Relaxed crystal structures

LaYO3 (Pnma), relaxed in HSE06:
{"group": "Pnma", "cell": {"a": 6.068, "b": 8.531, "c": 5.864}, "sites": [["La", "4c", 0.0485, 0.25, 0.4833], ["Y", "4a", 0, 0, 0], ["O", "4c", 0.4393, 0.25, 0.6306], ["O", "8d", 0.1949, 0.5701, 0.6933]]}

La3Y2Al3O12 (Ia-3d), relaxed in HSE06:
{"group": "Ia-3d", "cell": {"a": 12.962}, "sites": [["La", "24c", 0.125, 0, 0.25], ["Y", "16a", 0, 0, 0], ["Al", "24d", 0.375, 0, 0.25], ["O", "96h", -0.035, 0.0548, 0.1605]]}

LaYI3Br3 (R3), relaxed in HSE06:
{"group": "R3", "cell": {"a": 7.725, "c": 22.452}, "sites": [["La", "3a", 0, 0, 0.1667], ["Y", "3a", 0, 0, 0.8311], ["I", "9b", 0.3452, 0.3258, 0.0849], ["Br", "9b", 0.3503, 0.0628, 0.2368]]}

LaYI4Br2 (C2), relaxed in HSE06:
{"group": "C2", "cell": {"a": 7.67, "b": 13.686, "c": 8.038, "beta": 104.92}, "sites": [["La", "2a", 0, 0.1667, 0], ["Y", "2a", 0, 0.8317, 0], ["I", "4c", 0.2093, 0.9922, 0.2274], ["I", "4c", 0.2539, 0.3215, 0.241], ["Br", "4c", 0.7301, 0.1928, 0.2]]}

LaYI2Cl4 (R32), relaxed in HSE06:
{"group": "R32", "cell": {"a": 12.94, "c": 22.888}, "sites": [["La", "3a", 0, 0, 0], ["La", "6c", 0, 0, 0.3364], ["Y", "9d", 0.353, 0, 0], ["I", "18f", 0.2332, 0.0997, 0.0781], ["Cl", "18f", 0.5492, 0.122, 0.0625], ["Cl", "18f", 0.463, 0.188, 0.9306]]}

SrLa2Y2Al2SiO12 (I41/acd), relaxed in HSE06:
{"group": "I4_1/acd", "origin": 2, "cell": {"a": 12.93, "c": 12.951}, "sites": [["La", "16e", 0.1222, 0, 0.25], ["Sr", "8b", 0, 0.25, 0.125], ["Y", "16c", 0, 0, 0], ["Al", "16e", 0.3739, 0, 0.25], ["Si", "8a", 0, 0.25, 0.375], ["O", "32g", -0.0348, 0.0521, 0.1603], ["O", "32g", 0.1602, -0.0322, 0.0537], ["O", "32g", 0.051, 0.163, -0.0467]]}

LaYO2F2 (R3m), relaxed in HSE06:
{"group": "R3m", "cell": {"a": 3.927, "c": 19.517}, "sites": [["La", "3a", 0, 0, 0.242], ["Y", "3a", 0, 0, 0.7594], ["O", "3a", 0, 0, 0.1194], ["O", "3a", 0, 0, 0.8745], ["F", "3a", 0, 0, 0.3759], ["F", "3a", 0, 0, 0.6356]]}

LaYI2Cl4 (Amm2), relaxed in HSE06:
{"group": "Amm2", "cell": {"a": 8.773, "b": 4.092, "c": 14.836}, "sites": [["La", "2a", 0, 0, 0.245], ["Y", "2b", 0.5, 0, 0.766], ["I", "2a", 0, 0, 0.5821], ["I", "2b", 0.5, 0, 0.4184], ["Cl", "4c", 0.1833, 0, 0.8317], ["Cl", "4c", 0.3278, 0, 0.1818]]}

LaYI2Cl4 (C2), relaxed in HSE06:
{"group": "C2", "cell": {"a": 7.203, "b": 13.454, "c": 7.329, "beta": 104.46}, "sites": [["La", "2a", 0, 0.175, 0], ["Y", "2a", 0, 0.8341, 0], ["I", "4c", 0.211, 0.9975, 0.2569], ["Cl", "4c", 0.2525, 0.3149, 0.2101], ["Cl", "4c", 0.7287, 0.2019, 0.2109]]}
